Relaxed crystal structures

AcP (Fm-3m), relaxed in PBE:
{"group": "Fm-3m", "cell": {"a": 6.295}, "sites": [["Ac", "4a", 0, 0, 0], ["P", "4b", 0.5, 0.5, 0.5]]}

AcN (Fm-3m), relaxed in PBE:
{"group": "Fm-3m", "cell": {"a": 5.541}, "sites": [["Ac", "4a", 0, 0, 0], ["N", "4b", 0.5, 0.5, 0.5]]}

RaS (Fm-3m), relaxed in PBE:
{"group": "Fm-3m", "cell": {"a": 6.626}, "sites": [["Ra", "4a", 0, 0, 0], ["S", "4b", 0.5, 0.5, 0.5]]}
